Relaxed crystal structures

FeCoAl2 (P4/mmm), relaxed in r2SCAN:
{"group": "P4/mmm", "cell": {"a": 4.063, "c": 2.844}, "sites": [["Fe", "1a", 0, 0, 0], ["Co", "1c", 0.5, 0.5, 0], ["Al", "2e", 0, 0.5, 0.5]]}

Co5Al3 (P4/mmm), relaxed in r2SCAN:
{"group": "P4/mmm", "cell": {"a": 5.67, "c": 2.833}, "sites": [["Co", "1a", 0, 0, 0], ["Co", "4k", 0.2436, 0.2436, 0.5], ["Al", "1c", 0.5, 0.5, 0], ["Al", "2f", 0, 0.5, 0]]}

Fe2Co7Al6 (R-3m), relaxed in r2SCAN:
{"group": "R-3m", "cell": {"a": 7.974, "c": 9.759}, "sites": [["Co", "3b", 0, 0, 0.5], ["Co", "9e", 0.5, 0, 0], ["Co", "9d", 0.5, 0, 0.5], ["Fe", "6c", 0, 0, 0.2505], ["Al", "18h", 0.164, 0.836, 0.0827]]}

Fe5Al3 (Cmmm), relaxed in r2SCAN:
{"group": "Cmmm", "cell": {"a": 7.099, "b": 7.555, "c": 3.741}, "sites": [["Fe", "2a", 0, 0, 0], ["Fe", "4e", 0.25, 0.25, 0], ["Fe", "4h", 0.2541, 0, 0.5], ["Al", "2b", 0.5, 0, 0], ["Al", "4j", 0, 0.2381, 0.5]]}
